Relaxed structures from a DFT study of S at the Σ9 (114)[1-10] symmetric tilt grain boundary in bcc Mo

They can include metastable forms and reference structures, such as a clean host or a free molecule. Learned potentials proposed many of the starting structures, and made any amorphous part.

A periodic cell (144 Mo and 1 S atoms), relaxed in r2SCAN with the first 20 atoms held:
145
Lattice="8.9117 0 0 0 9.4523 0 0 0 27.2938" pbc="T T T"
Mo 1.114 3.699 0.082
Mo 5.57 3.699 0.082
Mo 3.342 8.425 0.082
Mo 7.798 8.425 0.082
Mo 1.114 1.07 0.304
Mo 5.57 1.07 0.304
Mo 3.342 5.796 0.304
Mo 7.798 5.796 0.304
Mo 3.342 3.192 1.466
Mo 7.798 3.192 1.466
Mo 1.114 7.918 1.466
Mo 5.57 7.918 1.466
Mo 3.342 0.528 25.355
Mo 7.798 0.528 25.355
Mo 1.114 5.255 25.355
Mo 5.57 5.255 25.355
Mo 3.342 3.078 26.033
Mo 7.798 3.078 26.033
Mo 1.114 7.804 26.033
Mo 5.57 7.804 26.033
Mo 3.341 0.622 2.081
Mo 7.798 0.623 2.081
Mo 1.114 5.348 2.078
Mo 5.569 5.349 2.078
Mo 3.341 7.38 2.848
Mo 7.798 7.379 2.848
Mo 1.115 2.654 2.851
Mo 5.569 2.653 2.853
Mo 1.113 0.052 3.545
Mo 5.57 0.052 3.546
Mo 3.341 4.78 3.548
Mo 7.797 4.779 3.546
Mo 3.341 2.119 4.334
Mo 7.796 2.119 4.333
Mo 1.112 6.845 4.333
Mo 5.567 6.845 4.335
Mo 1.113 4.242 5.029
Mo 5.567 4.242 5.029
Mo 3.34 8.967 5.034
Mo 7.795 8.966 5.031
Mo 1.11 1.606 5.793
Mo 5.568 1.606 5.798
Mo 3.339 6.335 5.79
Mo 7.794 6.333 5.79
Mo 3.339 3.715 6.504
Mo 7.793 3.717 6.503
Mo 1.11 8.441 6.505
Mo 5.565 8.441 6.506
Mo 3.34 1.07 7.293
Mo 7.79 1.067 7.291
Mo 1.11 5.798 7.291
Mo 5.561 5.798 7.296
Mo 1.109 3.181 7.986
Mo 5.564 3.185 7.991
Mo 3.339 7.908 8.004
Mo 7.786 7.908 7.998
Mo 1.112 0.546 8.747
Mo 3.339 5.284 8.738
Mo 7.79 5.283 8.738
Mo 5.559 0.551 8.768
Mo 7.792 2.648 9.452
Mo 3.331 2.662 9.459
Mo 1.104 7.392 9.47
Mo 5.565 7.395 9.472
Mo 1.097 4.748 10.241
Mo 3.343 9.446 10.242
Mo 7.796 9.43 10.228
Mo 5.553 4.745 10.254
Mo 1.128 2.122 10.934
Mo 5.554 2.124 10.943
Mo 3.331 6.874 10.969
Mo 7.777 6.868 10.971
Mo 3.274 4.207 11.642
Mo 7.818 4.175 11.584
Mo 1.112 8.877 11.68
Mo 5.575 8.91 11.751
Mo 7.886 1.509 12.31
Mo 3.332 1.572 12.342
Mo 1.051 6.36 12.368
Mo 5.554 6.378 12.367
Mo 1.157 0.994 13.723
Mo 5.617 1.105 13.727
S 7.081 3.287 13.739
Mo 4.769 3.684 13.741
Mo 7.776 5.693 13.75
Mo 3.286 5.87 13.736
Mo 1.428 3.633 13.785
Mo 7.797 8.354 13.896
Mo 3.377 8.456 13.973
Mo 3.337 1.531 15.14
Mo 1.063 6.303 15.134
Mo 5.556 6.311 15.141
Mo 7.884 1.49 15.172
Mo 5.582 8.85 15.714
Mo 3.282 4.161 15.842
Mo 1.11 8.826 15.783
Mo 7.824 4.135 15.903
Mo 1.132 2.069 16.549
Mo 5.561 2.074 16.537
Mo 3.336 6.809 16.536
Mo 7.781 6.801 16.539
Mo 5.555 4.676 17.247
Mo 3.345 9.386 17.238
Mo 7.8 9.374 17.246
Mo 1.104 4.681 17.253
Mo 3.335 2.591 18.039
Mo 7.797 2.582 18.044
Mo 1.109 7.325 18.026
Mo 5.57 7.326 18.027
Mo 1.113 0.472 18.731
Mo 5.565 0.476 18.709
Mo 3.343 5.212 18.758
Mo 7.794 5.211 18.759
Mo 1.113 3.099 19.497
Mo 5.568 3.104 19.493
Mo 3.341 7.832 19.486
Mo 7.789 7.831 19.494
Mo 3.343 0.992 20.199
Mo 7.793 0.99 20.201
Mo 1.114 5.718 20.202
Mo 5.563 5.719 20.201
Mo 3.341 3.632 20.997
Mo 7.795 3.634 20.997
Mo 1.113 8.361 20.991
Mo 5.568 8.361 20.99
Mo 1.112 1.518 21.697
Mo 5.569 1.517 21.692
Mo 7.797 6.25 21.704
Mo 3.341 6.25 21.704
Mo 1.114 4.144 22.449
Mo 5.57 4.144 22.449
Mo 3.34 8.871 22.444
Mo 7.796 8.87 22.447
Mo 3.342 2.022 23.162
Mo 7.796 2.022 23.162
Mo 1.114 6.749 23.162
Mo 5.569 6.749 23.16
Mo 3.342 4.683 23.949
Mo 1.113 9.408 23.949
Mo 5.571 9.409 23.949
Mo 7.798 4.683 23.951
Mo 1.115 2.557 24.657
Mo 5.571 2.557 24.655
Mo 3.343 7.285 24.661
Mo 7.799 7.282 24.662

A periodic cell (144 Mo and 1 S atoms), relaxed in r2SCAN with the first 20 atoms held:
145
Lattice="8.9117 0 0 0 9.4523 0 0 0 27.2938" pbc="T T T"
Mo 1.114 3.699 0.082
Mo 5.57 3.699 0.082
Mo 3.342 8.425 0.082
Mo 7.798 8.425 0.082
Mo 1.114 1.07 0.304
Mo 5.57 1.07 0.304
Mo 3.342 5.796 0.304
Mo 7.798 5.796 0.304
Mo 3.342 3.192 1.466
Mo 7.798 3.192 1.466
Mo 1.114 7.918 1.466
Mo 5.57 7.918 1.466
Mo 3.342 0.528 25.355
Mo 7.798 0.528 25.355
Mo 1.114 5.255 25.355
Mo 5.57 5.255 25.355
Mo 3.342 3.078 26.033
Mo 7.798 3.078 26.033
Mo 1.114 7.804 26.033
Mo 5.57 7.804 26.033
Mo 3.343 0.623 2.081
Mo 7.798 0.623 2.08
Mo 1.115 5.348 2.078
Mo 5.571 5.349 2.077
Mo 3.344 7.38 2.848
Mo 7.799 7.379 2.848
Mo 1.117 2.654 2.853
Mo 5.571 2.655 2.851
Mo 1.116 0.053 3.546
Mo 5.573 0.053 3.545
Mo 3.345 4.78 3.547
Mo 7.8 4.78 3.546
Mo 3.344 2.12 4.334
Mo 7.8 2.12 4.333
Mo 1.118 6.846 4.335
Mo 5.572 6.846 4.333
Mo 1.117 4.243 5.028
Mo 5.571 4.243 5.028
Mo 3.345 8.969 5.034
Mo 7.802 8.968 5.03
Mo 1.116 1.607 5.799
Mo 5.574 1.608 5.792
Mo 3.345 6.337 5.79
Mo 7.802 6.336 5.79
Mo 3.344 3.717 6.504
Mo 7.803 3.72 6.503
Mo 1.118 8.444 6.506
Mo 5.573 8.443 6.505
Mo 3.342 1.072 7.293
Mo 7.803 1.07 7.291
Mo 1.122 5.801 7.296
Mo 5.571 5.8 7.291
Mo 1.117 3.187 7.991
Mo 5.572 3.183 7.986
Mo 3.342 7.912 8.005
Mo 7.806 7.911 7.998
Mo 5.567 0.549 8.747
Mo 3.34 5.287 8.738
Mo 7.802 5.287 8.737
Mo 1.12 0.553 8.768
Mo 3.35 2.665 9.458
Mo 7.8 2.651 9.452
Mo 1.116 7.397 9.473
Mo 5.577 7.395 9.469
Mo 5.584 4.751 10.241
Mo 3.338 9.449 10.243
Mo 7.796 9.433 10.23
Mo 1.128 4.748 10.254
Mo 1.127 2.129 10.944
Mo 5.554 2.125 10.934
Mo 3.351 6.876 10.968
Mo 7.817 6.871 10.971
Mo 3.406 4.21 11.641
Mo 7.775 4.181 11.584
Mo 5.57 8.879 11.682
Mo 1.106 8.913 11.752
Mo 7.706 1.515 12.311
Mo 3.35 1.575 12.341
Mo 1.127 6.381 12.367
Mo 5.63 6.363 12.366
Mo 5.525 0.998 13.724
Mo 1.062 1.11 13.727
S 8.509 3.292 13.741
Mo 1.91 3.689 13.739
Mo 7.816 5.698 13.75
Mo 3.395 5.875 13.736
Mo 5.247 3.636 13.784
Mo 7.79 8.357 13.884
Mo 3.297 8.461 13.969
Mo 3.338 1.538 15.14
Mo 1.12 6.317 15.141
Mo 5.613 6.308 15.133
Mo 7.705 1.494 15.173
Mo 1.093 8.855 15.714
Mo 3.393 4.167 15.841
Mo 5.565 8.832 15.783
Mo 7.762 4.139 15.904
Mo 1.116 2.079 16.538
Mo 5.543 2.074 16.547
Mo 3.34 6.814 16.535
Mo 7.806 6.806 16.538
Mo 1.121 4.681 17.247
Mo 3.33 9.391 17.236
Mo 7.786 9.378 17.245
Mo 5.571 4.686 17.252
Mo 3.342 2.596 18.039
Mo 7.791 2.586 18.044
Mo 1.106 7.33 18.026
Mo 5.568 7.329 18.026
Mo 1.11 0.48 18.709
Mo 5.562 0.476 18.731
Mo 3.333 5.216 18.758
Mo 7.795 5.215 18.759
Mo 1.109 3.108 19.493
Mo 5.566 3.103 19.496
Mo 3.335 7.835 19.486
Mo 7.799 7.834 19.493
Mo 3.336 0.996 20.199
Mo 7.798 0.993 20.2
Mo 1.115 5.723 20.201
Mo 5.564 5.721 20.202
Mo 3.338 3.636 20.997
Mo 7.797 3.637 20.997
Mo 1.113 8.365 20.991
Mo 5.568 8.364 20.99
Mo 1.111 1.519 21.691
Mo 5.568 1.521 21.696
Mo 3.34 6.253 21.704
Mo 7.796 6.252 21.704
Mo 1.113 4.146 22.449
Mo 5.567 4.146 22.449
Mo 3.341 8.873 22.444
Mo 7.796 8.873 22.446
Mo 3.339 2.024 23.162
Mo 7.797 2.024 23.162
Mo 1.113 6.751 23.16
Mo 5.569 6.751 23.162
Mo 3.342 4.684 23.949
Mo 1.113 9.41 23.949
Mo 5.57 9.409 23.949
Mo 7.798 4.684 23.951
Mo 1.114 2.558 24.655
Mo 5.57 2.558 24.657
Mo 3.342 7.286 24.661
Mo 7.798 7.283 24.663

A periodic cell (143 Mo and 1 S atoms), relaxed in r2SCAN with the first 20 atoms held:
144
Lattice="8.9117 0 0 0 9.4523 0 0 0 27.2938" pbc="T T T"
Mo 1.114 3.699 0.082
Mo 5.57 3.699 0.082
Mo 3.342 8.425 0.082
Mo 7.798 8.425 0.082
Mo 1.114 1.07 0.304
Mo 5.57 1.07 0.304
Mo 3.342 5.796 0.304
Mo 7.798 5.796 0.304
Mo 3.342 3.192 1.466
Mo 7.798 3.192 1.466
Mo 1.114 7.918 1.466
Mo 5.57 7.918 1.466
Mo 3.342 0.528 25.355
Mo 7.798 0.528 25.355
Mo 1.114 5.255 25.355
Mo 5.57 5.255 25.355
Mo 3.342 3.078 26.033
Mo 7.798 3.078 26.033
Mo 1.114 7.804 26.033
Mo 5.57 7.804 26.033
Mo 3.342 0.624 2.097
Mo 7.798 0.624 2.097
Mo 1.115 5.348 2.098
Mo 5.57 5.35 2.097
Mo 1.116 2.66 2.873
Mo 5.571 2.66 2.872
Mo 3.342 7.387 2.871
Mo 7.8 7.386 2.871
Mo 1.115 0.058 3.569
Mo 5.571 0.059 3.568
Mo 3.343 4.785 3.567
Mo 7.799 4.784 3.566
Mo 3.341 2.126 4.363
Mo 7.799 2.127 4.362
Mo 1.115 6.855 4.362
Mo 5.57 6.854 4.362
Mo 1.114 4.25 5.067
Mo 5.571 4.251 5.064
Mo 3.342 8.977 5.065
Mo 7.799 8.977 5.065
Mo 1.114 1.616 5.841
Mo 5.57 1.618 5.833
Mo 3.341 6.347 5.833
Mo 7.799 6.347 5.833
Mo 3.343 3.73 6.547
Mo 7.797 3.73 6.546
Mo 5.57 8.457 6.549
Mo 1.114 8.455 6.553
Mo 3.34 1.083 7.345
Mo 7.799 1.083 7.344
Mo 1.113 5.81 7.337
Mo 5.569 5.813 7.34
Mo 5.569 3.195 8.05
Mo 1.113 3.194 8.057
Mo 3.339 7.925 8.052
Mo 7.798 7.926 8.052
Mo 1.112 0.554 8.83
Mo 5.568 0.572 8.81
Mo 3.34 5.296 8.806
Mo 7.796 5.296 8.806
Mo 3.337 2.686 9.524
Mo 7.8 2.687 9.523
Mo 1.113 7.412 9.529
Mo 5.569 7.415 9.515
Mo 3.328 0.026 10.33
Mo 7.809 0.027 10.33
Mo 1.113 4.765 10.305
Mo 5.568 4.758 10.306
Mo 1.113 2.17 10.996
Mo 5.569 2.155 11.013
Mo 3.322 6.901 11.021
Mo 7.814 6.901 11.02
Mo 3.337 4.175 11.734
Mo 7.799 4.176 11.733
Mo 5.569 8.913 11.73
Mo 1.112 8.987 11.947
Mo 3.306 1.613 12.41
Mo 7.831 1.613 12.41
Mo 1.113 6.366 12.406
Mo 5.569 6.364 12.381
Mo 5.569 1.045 13.736
Mo 3.339 5.723 13.739
Mo 7.799 5.722 13.738
S 1.112 1.152 13.753
Mo 1.112 3.605 13.785
Mo 7.735 8.35 13.828
Mo 3.396 8.351 13.832
Mo 5.566 3.675 13.881
Mo 3.317 1.549 15.088
Mo 7.818 1.548 15.088
Mo 1.113 6.298 15.102
Mo 5.567 6.306 15.101
Mo 1.112 8.914 15.532
Mo 3.339 4.119 15.737
Mo 7.794 4.12 15.736
Mo 5.568 8.856 15.742
Mo 1.111 2.103 16.493
Mo 5.567 2.087 16.488
Mo 3.323 6.829 16.484
Mo 7.813 6.829 16.482
Mo 1.112 4.69 17.19
Mo 5.567 4.687 17.186
Mo 3.329 9.409 17.165
Mo 7.807 9.408 17.165
Mo 3.337 2.612 17.975
Mo 7.799 2.612 17.975
Mo 1.112 7.338 17.971
Mo 5.569 7.34 17.982
Mo 1.112 0.475 18.662
Mo 5.568 0.493 18.681
Mo 3.339 5.215 18.685
Mo 7.798 5.215 18.685
Mo 1.113 3.108 19.436
Mo 5.569 3.111 19.442
Mo 3.339 7.842 19.443
Mo 7.798 7.842 19.443
Mo 3.34 1 20.154
Mo 7.799 1 20.155
Mo 1.113 5.726 20.162
Mo 5.569 5.729 20.159
Mo 3.342 3.643 20.957
Mo 7.797 3.643 20.957
Mo 1.114 8.367 20.95
Mo 5.57 8.371 20.955
Mo 1.114 1.524 21.656
Mo 5.57 1.527 21.663
Mo 3.341 6.255 21.664
Mo 7.798 6.255 21.664
Mo 1.114 4.151 22.416
Mo 5.57 4.151 22.42
Mo 3.341 8.878 22.419
Mo 7.799 8.878 22.419
Mo 3.341 2.025 23.138
Mo 7.798 2.026 23.139
Mo 1.114 6.755 23.139
Mo 5.57 6.754 23.139
Mo 3.342 4.685 23.933
Mo 7.799 4.686 23.932
Mo 1.114 9.411 23.929
Mo 5.571 9.412 23.931
Mo 1.115 2.56 24.639
Mo 5.571 2.56 24.642
Mo 3.342 7.287 24.64
Mo 7.799 7.286 24.641

A periodic cell (144 Mo and 1 S atoms), relaxed in r2SCAN with the first 20 atoms held:
145
Lattice="8.9117 0 0 0 9.4523 0 0 0 27.2938" pbc="T T T"
Mo 1.114 3.699 0.082
Mo 5.57 3.699 0.082
Mo 3.342 8.425 0.082
Mo 7.798 8.425 0.082
Mo 1.114 1.07 0.304
Mo 5.57 1.07 0.304
Mo 3.342 5.796 0.304
Mo 7.798 5.796 0.304
Mo 3.342 3.192 1.466
Mo 7.798 3.192 1.466
Mo 1.114 7.918 1.466
Mo 5.57 7.918 1.466
Mo 3.342 0.528 25.355
Mo 7.798 0.528 25.355
Mo 1.114 5.255 25.355
Mo 5.57 5.255 25.355
Mo 3.342 3.078 26.033
Mo 7.798 3.078 26.033
Mo 1.114 7.804 26.033
Mo 5.57 7.804 26.033
Mo 3.343 0.634 2.077
Mo 7.798 0.633 2.079
Mo 1.115 5.358 2.076
Mo 5.571 5.358 2.077
Mo 3.344 7.398 2.846
Mo 7.8 7.397 2.849
Mo 1.116 2.671 2.854
Mo 5.572 2.672 2.854
Mo 1.116 0.076 3.546
Mo 5.572 0.076 3.546
Mo 3.344 4.802 3.548
Mo 7.8 4.799 3.549
Mo 3.343 2.148 4.337
Mo 7.799 2.147 4.34
Mo 1.113 6.874 4.333
Mo 5.573 6.874 4.332
Mo 1.115 4.275 5.032
Mo 5.572 4.274 5.032
Mo 3.343 9.007 5.032
Mo 7.799 9.004 5.035
Mo 1.113 1.652 5.798
Mo 5.574 1.652 5.798
Mo 3.344 6.377 5.777
Mo 7.799 6.376 5.793
Mo 3.343 3.758 6.514
Mo 7.799 3.757 6.523
Mo 1.113 8.495 6.508
Mo 5.573 8.496 6.509
Mo 3.342 1.126 7.288
Mo 7.799 1.131 7.311
Mo 1.109 5.854 7.287
Mo 5.575 5.855 7.287
Mo 1.117 3.237 8.002
Mo 5.568 3.237 8.002
Mo 3.342 7.968 7.974
Mo 7.798 7.966 8.004
Mo 3.342 5.375 8.697
Mo 1.1 0.63 8.761
Mo 5.583 0.629 8.759
Mo 7.798 5.338 8.755
Mo 3.342 2.732 9.486
Mo 7.798 2.728 9.516
Mo 1.109 7.463 9.459
Mo 5.577 7.463 9.459
Mo 3.343 0.087 10.172
Mo 1.076 4.829 10.228
Mo 5.61 4.829 10.226
Mo 7.799 0.08 10.269
Mo 3.343 6.974 10.948
Mo 1.127 2.237 11.004
Mo 5.56 2.237 11.005
Mo 7.799 6.934 10.985
Mo 3.346 4.416 11.472
Mo 7.798 4.232 11.714
Mo 1.074 8.93 11.657
Mo 5.612 8.931 11.655
Mo 7.798 1.652 12.413
Mo 1.109 6.389 12.376
Mo 5.576 6.39 12.376
S 3.342 0.431 12.497
Mo 3.338 2.7 13.12
Mo 1.129 1.001 13.716
Mo 5.553 0.999 13.714
Mo 3.341 5.639 13.719
Mo 7.796 5.767 13.729
Mo 7.795 8.367 14.026
Mo 0.981 3.612 14.062
Mo 5.695 3.61 14.065
Mo 3.338 8.213 14.2
Mo 7.795 1.466 15.138
Mo 1.112 6.193 15.129
Mo 5.566 6.193 15.128
Mo 3.341 1.4 15.24
Mo 3.339 4.043 15.803
Mo 7.795 4.06 15.791
Mo 1.1 8.761 15.768
Mo 5.579 8.761 15.768
Mo 7.796 6.731 16.54
Mo 1.103 1.994 16.554
Mo 5.576 1.994 16.555
Mo 3.339 6.693 16.556
Mo 1.102 4.6 17.239
Mo 5.579 4.599 17.24
Mo 7.796 9.329 17.245
Mo 3.34 9.304 17.281
Mo 3.341 2.525 18.033
Mo 7.797 2.53 18.028
Mo 1.11 7.248 18.03
Mo 5.571 7.248 18.029
Mo 1.109 0.408 18.732
Mo 5.573 0.408 18.732
Mo 3.341 5.137 18.742
Mo 7.796 5.143 18.741
Mo 1.113 3.044 19.495
Mo 5.569 3.045 19.495
Mo 3.341 7.771 19.495
Mo 7.797 7.773 19.492
Mo 3.341 0.943 20.213
Mo 7.798 0.943 20.209
Mo 1.113 5.666 20.203
Mo 5.57 5.666 20.203
Mo 3.342 3.591 20.994
Mo 7.798 3.592 20.992
Mo 1.114 8.316 20.992
Mo 5.57 8.316 20.992
Mo 1.113 1.482 21.697
Mo 5.571 1.482 21.697
Mo 3.342 6.208 21.703
Mo 7.798 6.212 21.701
Mo 1.113 4.113 22.45
Mo 5.571 4.113 22.45
Mo 7.798 8.839 22.449
Mo 3.342 8.838 22.45
Mo 3.342 1.999 23.164
Mo 7.798 2 23.164
Mo 1.113 6.725 23.161
Mo 5.571 6.726 23.161
Mo 3.343 4.664 23.946
Mo 7.799 4.663 23.946
Mo 1.115 9.389 23.946
Mo 5.571 9.39 23.947
Mo 1.115 2.542 24.658
Mo 5.571 2.543 24.657
Mo 3.343 7.269 24.661
Mo 7.799 7.269 24.66

A periodic cell (144 Mo and 1 S atoms), relaxed in r2SCAN with the first 20 atoms held:
145
Lattice="8.9117 0 0 0 9.4523 0 0 0 27.2938" pbc="T T T"
Mo 1.114 3.699 0.082
Mo 5.57 3.699 0.082
Mo 3.342 8.425 0.082
Mo 7.798 8.425 0.082
Mo 1.114 1.07 0.304
Mo 5.57 1.07 0.304
Mo 3.342 5.796 0.304
Mo 7.798 5.796 0.304
Mo 3.342 3.192 1.466
Mo 7.798 3.192 1.466
Mo 1.114 7.918 1.466
Mo 5.57 7.918 1.466
Mo 3.342 0.528 25.355
Mo 7.798 0.528 25.355
Mo 1.114 5.255 25.355
Mo 5.57 5.255 25.355
Mo 3.342 3.078 26.033
Mo 7.798 3.078 26.033
Mo 1.114 7.804 26.033
Mo 5.57 7.804 26.033
Mo 3.344 0.629 2.078
Mo 7.798 0.629 2.078
Mo 1.115 5.357 2.072
Mo 5.571 5.357 2.073
Mo 1.116 2.667 2.848
Mo 5.572 2.666 2.85
Mo 3.344 7.393 2.852
Mo 7.8 7.394 2.854
Mo 1.116 0.072 3.545
Mo 5.572 0.07 3.545
Mo 3.345 4.796 3.542
Mo 7.8 4.796 3.543
Mo 3.345 2.141 4.334
Mo 7.799 2.14 4.334
Mo 1.116 6.87 4.326
Mo 5.571 6.868 4.329
Mo 1.117 4.271 5.022
Mo 5.572 4.271 5.027
Mo 3.346 8.995 5.033
Mo 7.799 8.995 5.033
Mo 1.116 1.641 5.787
Mo 5.572 1.641 5.793
Mo 3.345 6.368 5.794
Mo 7.799 6.368 5.796
Mo 3.345 3.754 6.503
Mo 7.799 3.754 6.503
Mo 1.116 8.483 6.503
Mo 5.572 8.479 6.508
Mo 3.344 1.108 7.295
Mo 7.8 1.108 7.295
Mo 5.572 5.845 7.282
Mo 1.116 5.855 7.267
Mo 1.116 3.233 7.978
Mo 5.571 3.224 7.987
Mo 3.346 7.954 8.002
Mo 7.797 7.954 8.003
Mo 3.353 5.333 8.746
Mo 7.789 5.333 8.747
Mo 1.115 0.592 8.751
Mo 5.571 0.602 8.753
Mo 3.346 2.719 9.457
Mo 7.797 2.719 9.457
Mo 1.116 7.454 9.462
Mo 5.572 7.456 9.476
Mo 1.116 4.838 10.16
Mo 5.571 4.808 10.236
Mo 3.343 0.068 10.266
Mo 7.801 0.068 10.268
Mo 1.116 2.162 10.892
Mo 5.572 2.188 10.961
Mo 3.334 6.941 10.968
Mo 7.811 6.939 10.968
Mo 3.38 4.241 11.646
Mo 7.764 4.242 11.647
Mo 5.572 8.946 11.673
Mo 1.117 8.996 11.758
Mo 3.359 1.657 12.365
Mo 7.787 1.657 12.364
Mo 5.573 6.398 12.366
Mo 1.117 6.474 12.362
Mo 1.119 3.843 12.928
Mo 5.573 1.02 13.71
Mo 1.116 1.166 13.746
Mo 3.383 5.777 13.72
Mo 7.763 5.776 13.72
Mo 5.568 3.64 13.891
Mo 3.303 8.369 13.936
Mo 7.835 8.368 13.932
Mo 3.391 1.477 15.138
Mo 7.751 1.477 15.138
S 1.11 3.554 15.131
Mo 1.116 6.189 15.126
Mo 5.57 6.269 15.113
Mo 1.113 8.774 15.687
Mo 3.378 4.079 15.799
Mo 7.759 4.08 15.801
Mo 5.57 8.811 15.759
Mo 5.57 2.018 16.541
Mo 3.34 6.758 16.525
Mo 7.8 6.757 16.525
Mo 1.114 1.897 16.684
Mo 5.569 4.632 17.221
Mo 3.346 9.339 17.226
Mo 7.794 9.338 17.225
Mo 1.114 4.667 17.363
Mo 1.114 7.279 18.02
Mo 5.571 7.286 18.013
Mo 3.367 2.55 18.062
Mo 7.774 2.55 18.062
Mo 5.57 0.426 18.729
Mo 3.354 5.166 18.748
Mo 7.786 5.165 18.748
Mo 1.113 0.38 18.773
Mo 1.114 3.05 19.517
Mo 5.57 3.064 19.498
Mo 3.349 7.782 19.489
Mo 7.791 7.782 19.49
Mo 3.348 0.949 20.209
Mo 7.791 0.949 20.21
Mo 1.115 5.69 20.22
Mo 5.57 5.681 20.201
Mo 3.344 3.606 21.003
Mo 7.798 3.606 21.003
Mo 1.114 8.328 20.997
Mo 5.57 8.327 20.99
Mo 1.115 1.488 21.71
Mo 5.57 1.491 21.7
Mo 3.343 6.221 21.701
Mo 7.797 6.22 21.701
Mo 3.344 8.845 22.45
Mo 7.797 8.845 22.45
Mo 1.115 4.12 22.454
Mo 5.571 4.123 22.452
Mo 3.343 2.004 23.164
Mo 7.798 2.004 23.164
Mo 1.114 6.731 23.166
Mo 5.57 6.732 23.162
Mo 1.115 9.395 23.949
Mo 5.571 9.395 23.949
Mo 3.344 4.669 23.953
Mo 7.798 4.669 23.952
Mo 1.116 2.546 24.664
Mo 5.571 2.545 24.661
Mo 3.344 7.274 24.66
Mo 7.798 7.274 24.66

A periodic cell (144 Mo and 1 S atoms), relaxed in r2SCAN with the first 20 atoms held:
145
Lattice="8.9117 0 0 0 9.4523 0 0 0 27.2938" pbc="T T T"
Mo 1.114 3.699 0.082
Mo 5.57 3.699 0.082
Mo 3.342 8.425 0.082
Mo 7.798 8.425 0.082
Mo 1.114 1.07 0.304
Mo 5.57 1.07 0.304
Mo 3.342 5.796 0.304
Mo 7.798 5.796 0.304
Mo 3.342 3.192 1.466
Mo 7.798 3.192 1.466
Mo 1.114 7.918 1.466
Mo 5.57 7.918 1.466
Mo 3.342 0.528 25.355
Mo 7.798 0.528 25.355
Mo 1.114 5.255 25.355
Mo 5.57 5.255 25.355
Mo 3.342 3.078 26.033
Mo 7.798 3.078 26.033
Mo 1.114 7.804 26.033
Mo 5.57 7.804 26.033
Mo 3.344 0.62 2.079
Mo 7.798 0.62 2.078
Mo 1.115 5.348 2.074
Mo 5.571 5.348 2.074
Mo 1.115 2.648 2.841
Mo 5.571 2.648 2.846
Mo 3.344 7.377 2.848
Mo 7.798 7.376 2.848
Mo 1.115 0.05 3.542
Mo 5.571 0.048 3.543
Mo 3.344 4.775 3.541
Mo 7.799 4.774 3.541
Mo 3.344 2.112 4.329
Mo 7.797 2.112 4.329
Mo 1.115 6.839 4.326
Mo 5.571 6.839 4.328
Mo 1.115 4.235 5.019
Mo 5.571 4.237 5.024
Mo 3.345 8.96 5.028
Mo 7.798 8.96 5.028
Mo 1.115 1.6 5.777
Mo 5.571 1.601 5.788
Mo 3.345 6.327 5.79
Mo 7.796 6.326 5.79
Mo 3.343 3.711 6.496
Mo 7.799 3.711 6.496
Mo 1.114 8.434 6.495
Mo 5.571 8.432 6.503
Mo 3.348 1.054 7.284
Mo 7.792 1.055 7.283
Mo 1.114 5.799 7.269
Mo 5.57 5.79 7.286
Mo 1.114 3.164 7.966
Mo 5.569 3.175 7.986
Mo 3.348 7.892 7.999
Mo 7.791 7.892 7.998
Mo 1.113 0.498 8.702
Mo 5.569 0.539 8.749
Mo 3.357 5.277 8.741
Mo 7.782 5.276 8.74
Mo 3.365 2.659 9.435
Mo 7.775 2.658 9.435
Mo 1.113 7.393 9.468
Mo 5.57 7.394 9.477
Mo 1.114 4.785 10.12
Mo 5.571 4.745 10.26
Mo 3.349 9.442 10.257
Mo 7.79 9.442 10.256
Mo 1.114 1.984 10.812
Mo 5.57 2.124 10.963
Mo 3.341 6.872 10.982
Mo 7.8 6.872 10.982
Mo 3.393 4.167 11.668
Mo 7.75 4.168 11.67
Mo 1.114 8.881 11.744
Mo 5.57 8.902 11.691
S 1.117 3.717 12.307
Mo 3.386 1.573 12.362
Mo 7.754 1.574 12.363
Mo 1.115 6.321 12.375
Mo 5.57 6.36 12.374
Mo 5.57 1.018 13.738
Mo 1.115 1.109 13.71
Mo 3.372 5.769 13.756
Mo 7.768 5.772 13.757
Mo 5.565 3.65 13.937
Mo 3.31 8.373 13.993
Mo 7.822 8.373 13.999
Mo 1.108 3.738 14.534
Mo 3.35 1.561 15.137
Mo 7.785 1.559 15.138
Mo 5.567 6.296 15.126
Mo 1.111 6.344 15.162
Mo 1.111 8.883 15.714
Mo 3.371 4.147 15.826
Mo 7.763 4.148 15.826
Mo 5.566 8.856 15.773
Mo 5.567 2.084 16.536
Mo 3.333 6.828 16.547
Mo 7.802 6.828 16.547
Mo 1.111 2.072 16.596
Mo 3.338 9.419 17.227
Mo 7.797 9.418 17.227
Mo 1.111 4.722 17.34
Mo 5.567 4.696 17.254
Mo 3.345 2.611 18.043
Mo 7.792 2.611 18.044
Mo 1.112 7.344 18.043
Mo 5.568 7.346 18.021
Mo 1.112 0.479 18.73
Mo 5.568 0.488 18.726
Mo 3.349 5.222 18.746
Mo 7.787 5.222 18.746
Mo 1.113 3.118 19.509
Mo 5.569 3.112 19.499
Mo 3.344 7.844 19.493
Mo 7.793 7.844 19.492
Mo 3.342 1.001 20.204
Mo 7.795 1.001 20.205
Mo 1.113 5.745 20.232
Mo 5.569 5.734 20.213
Mo 3.342 3.647 20.998
Mo 7.797 3.647 20.999
Mo 1.113 8.377 20.997
Mo 5.569 8.372 20.991
Mo 1.113 1.53 21.703
Mo 5.569 1.53 21.698
Mo 3.343 6.26 21.702
Mo 7.795 6.26 21.701
Mo 3.342 8.88 22.447
Mo 7.796 8.88 22.447
Mo 1.114 4.153 22.454
Mo 5.57 4.154 22.45
Mo 3.342 2.029 23.164
Mo 7.797 2.029 23.164
Mo 1.113 6.759 23.172
Mo 5.569 6.758 23.167
Mo 5.57 9.414 23.948
Mo 3.343 4.688 23.953
Mo 7.798 4.688 23.952
Mo 1.115 9.415 23.95
Mo 1.115 2.561 24.66
Mo 5.57 2.559 24.659
Mo 3.343 7.288 24.659
Mo 7.798 7.288 24.658
